Relaxed structures: Pm-3m MgAg(110) on Pm-3m NbRh3(110)

4 cells of MgAg(110) on 3 of NbRh3(110), with [001] along [1-11]; the film is strained by +1.7% and +1.7% in the plane and −1.0% along its normal. The learned potential PET-MAD placed the film on the substrate, for up to three pairs of terminations. DFT then relaxed up to 6 Å on each side of the interface, with the rest of the substrate held and the rest of the film rigid, and the same atoms of each slab alone.

The interface (20 Ag, 20 Mg, 15 Nb and 45 Rh atoms), relaxed in r2SCAN+rVV10:
100
Lattice="3.8597 5.4584 0 -7.7194 5.4584 0 0 0 38.4" pbc="T T F"
Rh -3.861 5.45 7.598
Rh -0.002 5.451 7.598
Rh -3.861 10.909 7.598
Nb 0 2.726 7.679
Nb -3.86 8.185 7.679
Nb 0 8.185 7.679
Rh -1.93 1.375 8.777
Rh -1.931 4.073 8.776
Rh 1.928 4.073 8.776
Rh -5.789 6.834 8.777
Rh -1.93 6.834 8.777
Rh -1.931 9.531 8.776
Nb -0.001 0 10.205
Rh -0.001 2.725 10.196
Nb -3.861 5.458 10.205
Nb -0.001 5.458 10.205
Rh -3.86 8.183 10.196
Rh -0.001 8.183 10.196
Rh -1.93 4.092 11.571
Rh 1.93 4.092 11.571
Rh -5.79 6.82 11.569
Rh -1.93 6.82 11.569
Rh 1.93 6.82 11.569
Rh -1.93 9.551 11.571
Rh 0 0 12.935
Nb -3.86 2.729 12.935
Nb 0 2.729 12.935
Rh -3.86 5.458 12.935
Rh 0 5.458 12.935
Nb -3.86 8.188 12.935
Rh -1.93 1.365 14.3
Rh -5.79 4.094 14.3
Rh -1.93 4.094 14.3
Rh 1.93 4.094 14.3
Rh -5.79 6.823 14.3
Rh -1.93 6.823 14.3
Rh -3.858 8.188 15.647
Rh 0 2.732 15.656
Nb -3.852 5.454 15.685
Nb -0.002 5.462 15.677
Nb 3.854 5.461 15.691
Rh -0.002 8.186 15.667
Rh -1.934 1.379 16.993
Rh -1.927 4.084 16.991
Rh 1.922 4.098 16.992
Rh -5.785 6.818 16.975
Rh -1.923 6.823 17
Rh -1.929 9.55 16.977
Rh -3.864 5.42 18.348
Rh -7.709 5.466 18.333
Rh -0.005 5.481 18.353
Nb -3.875 8.2 18.384
Nb 0.037 2.732 18.466
Nb -0.011 8.166 18.526
Rh -1.89 1.339 19.666
Rh -1.909 4.112 19.662
Rh 1.942 4.106 19.681
Rh -5.723 6.817 19.664
Rh -2.038 6.825 19.689
Rh -1.981 9.544 19.659
Mg -0.211 5.514 21.223
Ag -3.647 5.351 21.445
Mg -4.165 8.203 21.441
Ag 0.267 2.665 21.47
Mg -2.438 2.755 21.806
Mg -6.361 5.495 21.823
Ag -1.271 8.216 21.886
Ag 2.525 5.485 21.956
Mg 1.454 3.998 23.91
Ag -1.325 4.139 23.931
Mg -2.399 6.745 23.869
Ag 0.452 6.726 23.946
Mg -0.423 1.412 24.048
Mg -4.282 4.122 24.037
Ag -5.202 6.854 23.965
Ag -3.406 9.477 23.985
Mg -2.378 2.717 26.28
Ag 0.517 2.717 26.28
Mg -6.237 5.446 26.28
Ag -3.343 5.446 26.28
Mg -0.448 5.446 26.28
Ag 2.447 5.446 26.28
Mg -4.308 8.175 26.28
Ag -1.413 8.175 26.28
Mg -0.448 1.353 28.521
Mg -4.308 4.082 28.521
Mg 1.482 4.082 28.521
Mg -2.378 6.811 28.521
Ag -1.413 4.082 28.587
Ag -5.273 6.811 28.587
Ag 0.517 6.811 28.587
Ag -3.343 9.54 28.587
Ag 0.516 2.719 30.709
Ag -3.343 5.448 30.709
Ag 2.446 5.448 30.709
Ag -1.413 8.177 30.709
Mg -2.381 2.72 30.897
Mg -6.24 5.449 30.897
Mg -0.451 5.449 30.897
Mg -4.311 8.178 30.897

The strained slab of Pm-3m MgAg(110) alone (20 Ag and 20 Mg atoms), relaxed in r2SCAN+rVV10:
40
Lattice="3.8597 5.4584 0 -7.7194 5.4584 0 0 0 22.4" pbc="T T F"
Mg -2.364 2.71 6.527
Mg -6.231 5.444 6.527
Mg -0.441 5.444 6.526
Mg -4.294 8.169 6.527
Ag 0.532 2.719 6.713
Ag -3.336 5.436 6.713
Ag 2.453 5.436 6.713
Ag -1.399 8.176 6.713
Mg -0.438 1.348 8.918
Mg -4.297 4.077 8.923
Ag -1.401 4.077 8.866
Mg 1.493 4.077 8.924
Ag -5.262 6.805 8.866
Mg -2.368 6.806 8.919
Ag 0.527 6.805 8.866
Ag -3.332 9.536 8.866
Mg -2.369 2.713 11.205
Ag 0.526 2.713 11.205
Mg -6.228 5.442 11.205
Ag -3.334 5.442 11.205
Mg -0.439 5.442 11.205
Ag 2.456 5.442 11.205
Mg -4.299 8.171 11.205
Ag -1.404 8.171 11.205
Mg -0.439 1.349 13.446
Mg -4.299 4.079 13.446
Mg 1.491 4.079 13.446
Mg -2.369 6.808 13.446
Ag -1.404 4.078 13.512
Ag -5.264 6.807 13.512
Ag 0.526 6.807 13.512
Ag -3.334 9.536 13.512
Ag 0.525 2.715 15.633
Ag -3.334 5.445 15.633
Ag 2.455 5.445 15.633
Ag -1.404 8.174 15.633
Mg -2.372 2.716 15.822
Mg -6.231 5.445 15.822
Mg -0.442 5.445 15.822
Mg -4.301 8.174 15.822

The interface (20 Ag, 20 Mg, 15 Nb and 45 Rh atoms), relaxed in r2SCAN+rVV10:
100
Lattice="3.8597 5.4584 0 -7.7194 5.4584 0 0 0 38.4" pbc="T T F"
Rh -5.784 4.482 7.32
Rh -1.924 4.482 7.32
Rh 1.936 4.482 7.32
Nb 0 0.073 8.549
Nb -3.86 5.532 8.549
Nb 0 5.532 8.549
Rh -3.859 2.753 8.559
Rh 0 2.753 8.559
Rh -3.86 8.212 8.559
Rh -1.931 1.392 9.868
Rh -5.789 4.101 9.88
Rh -1.929 4.101 9.88
Rh 1.931 4.101 9.88
Rh -5.79 6.851 9.868
Rh -1.931 6.851 9.868
Rh 0 0.003 11.229
Nb -3.861 2.731 11.199
Nb -0.001 2.731 11.199
Rh -3.86 5.462 11.229
Rh 0 5.462 11.229
Nb -3.861 8.189 11.199
Rh -1.93 4.09 12.587
Rh 1.929 4.09 12.587
Rh -5.789 6.815 12.595
Rh -1.93 6.815 12.595
Rh 1.93 6.815 12.595
Rh -1.93 9.548 12.587
Nb 0 0 13.939
Rh -3.86 2.729 13.939
Rh 0 2.729 13.939
Nb -3.86 5.458 13.939
Nb 0 5.458 13.939
Rh -3.86 8.188 13.939
Rh -1.928 1.371 15.295
Rh -5.793 4.103 15.302
Rh -1.932 4.104 15.307
Rh 1.926 4.104 15.303
Rh -5.788 6.83 15.296
Rh -1.926 6.826 15.293
Rh -0.002 0.03 16.651
Nb -3.86 2.733 16.682
Nb -0.004 2.745 16.683
Rh -3.861 5.483 16.655
Rh 0 5.481 16.667
Nb -3.859 8.197 16.677
Rh -1.931 1.399 18.023
Rh -5.792 4.111 18.042
Rh 1.923 4.131 18.047
Rh -1.932 6.841 18.013
Rh -5.785 6.869 18.016
Rh -1.935 4.109 18.071
Nb -0.007 5.439 19.327
Nb -7.681 5.509 19.307
Nb -3.887 5.456 19.306
Rh -3.854 8.254 19.338
Rh -3.871 2.752 19.366
Rh 0.001 2.781 19.4
Rh -5.828 4.333 20.742
Rh 2.047 4.441 20.745
Rh -2.001 4.388 20.784
Mg -1.96 7.148 20.825
Mg -1.986 1.702 20.885
Ag -5.734 7.071 20.888
Mg 0.205 3.194 22.099
Ag -3.955 3.079 22.326
Ag -0.102 5.783 22.262
Mg 0.136 0.196 22.359
Mg -3.914 5.664 22.365
Ag -3.887 8.478 22.384
Ag 1.867 4.605 23.996
Ag -5.815 4.435 24.074
Mg -1.692 4.394 24.08
Ag -2.196 7.1 24.161
Mg -5.388 7.279 24.29
Ag -0.493 1.832 24.409
Mg 0.622 7.147 24.431
Ag -2.362 3.136 26.527
Mg 0.533 3.135 26.527
Ag -6.222 5.865 26.527
Mg -3.327 5.865 26.527
Ag -0.432 5.865 26.527
Mg 2.462 5.865 26.527
Ag -4.292 8.594 26.527
Mg -1.397 8.594 26.527
Ag -0.433 1.771 28.834
Ag -4.292 4.5 28.834
Mg -1.397 4.501 28.768
Ag 1.497 4.501 28.834
Mg -5.257 7.23 28.768
Ag -2.362 7.23 28.834
Mg 0.532 7.23 28.768
Mg -3.327 9.959 28.768
Ag -2.363 3.138 30.955
Ag -6.222 5.867 30.955
Ag -0.433 5.867 30.955
Ag -4.293 8.596 30.955
Mg 0.53 3.138 31.144
Mg -3.33 5.868 31.144
Mg 2.46 5.868 31.144
Mg -1.4 8.597 31.144

The interface (20 Ag, 20 Mg, 15 Nb and 45 Rh atoms), relaxed in r2SCAN+rVV10:
100
Lattice="3.8597 5.4584 0 -7.7194 5.4584 0 0 0 38.4" pbc="T T F"
Rh -5.787 4.115 7.531
Rh -1.927 4.115 7.531
Rh 1.933 4.115 7.531
Rh -5.788 6.794 7.53
Rh -1.929 6.794 7.53
Rh 1.931 6.794 7.53
Nb 0 0.002 8.715
Nb -3.859 5.46 8.715
Nb 0 5.46 8.715
Rh -3.859 2.73 8.821
Rh 0.001 2.73 8.821
Rh -3.859 8.188 8.821
Rh -5.79 4.095 10.146
Rh -1.93 4.095 10.146
Rh 1.929 4.095 10.146
Rh -5.789 6.821 10.145
Rh -1.929 6.821 10.145
Rh 1.93 6.821 10.145
Rh 0 0 11.507
Nb -3.86 2.732 11.472
Nb 0 2.732 11.472
Rh -3.859 5.458 11.507
Rh 0.001 5.458 11.507
Nb -3.86 8.19 11.472
Rh -1.93 1.365 12.844
Rh -5.79 4.094 12.844
Rh -1.93 4.094 12.844
Rh 1.93 4.094 12.844
Rh -5.79 6.823 12.844
Rh -1.93 6.823 12.844
Nb 0 0 14.209
Rh -3.86 2.729 14.209
Rh 0 2.729 14.209
Nb -3.86 5.458 14.209
Nb 0 5.458 14.209
Rh -3.86 8.188 14.209
Rh -1.929 1.366 15.586
Rh -1.929 4.092 15.583
Rh 1.934 4.092 15.586
Rh -5.789 6.823 15.588
Rh -1.929 6.824 15.581
Rh -1.934 9.551 15.585
Rh 0.001 0.002 16.929
Nb -3.866 2.734 16.932
Nb 0.004 2.727 16.918
Rh -3.867 5.458 16.924
Rh 0.009 5.456 16.915
Nb -3.856 8.183 16.91
Rh -1.927 1.368 18.391
Rh -5.805 4.112 18.387
Rh -1.945 4.074 18.36
Rh 1.954 4.076 18.383
Rh -5.788 6.83 18.397
Rh -1.918 6.822 18.355
Nb 0.003 5.435 19.429
Nb -0.012 0.026 19.469
Nb -3.837 5.441 19.457
Rh -0.018 2.76 19.668
Rh -3.822 8.164 19.652
Rh -0.034 8.181 19.663
Mg -2.171 1.542 21.406
Ag 2.107 4.053 21.355
Ag -1.692 6.681 21.383
Mg -2.152 9.424 21.438
Ag 0.688 1.325 21.899
Ag -3.232 4.206 21.919
Mg -4.356 7 21.946
Mg -0.521 4.067 21.966
Mg 3.403 5.359 23.876
Mg -0.444 8.114 23.905
Ag -5.327 5.38 23.97
Ag 0.648 5.522 23.984
Ag -1.459 2.635 24.055
Mg 1.517 2.78 24.073
Mg -2.319 5.522 24.064
Ag -3.229 8.245 24.077
Ag 0.535 1.373 26.313
Ag -3.325 4.102 26.313
Mg -0.43 4.102 26.313
Ag 2.465 4.102 26.313
Mg -4.29 6.831 26.313
Ag -1.395 6.831 26.313
Mg 1.5 6.831 26.313
Mg -2.36 9.561 26.313
Ag -1.395 2.738 28.62
Mg 1.5 2.738 28.554
Ag -5.255 5.467 28.62
Mg -2.36 5.468 28.554
Ag 0.535 5.467 28.62
Mg 3.43 5.468 28.554
Ag -3.325 8.196 28.62
Mg -0.43 8.197 28.554
Ag 0.534 1.375 30.741
Ag -3.325 4.105 30.741
Ag 2.464 4.105 30.741
Ag -1.395 6.834 30.741
Mg -0.433 4.105 30.929
Mg -4.292 6.834 30.929
Mg 1.497 6.834 30.929
Mg -2.363 9.563 30.929
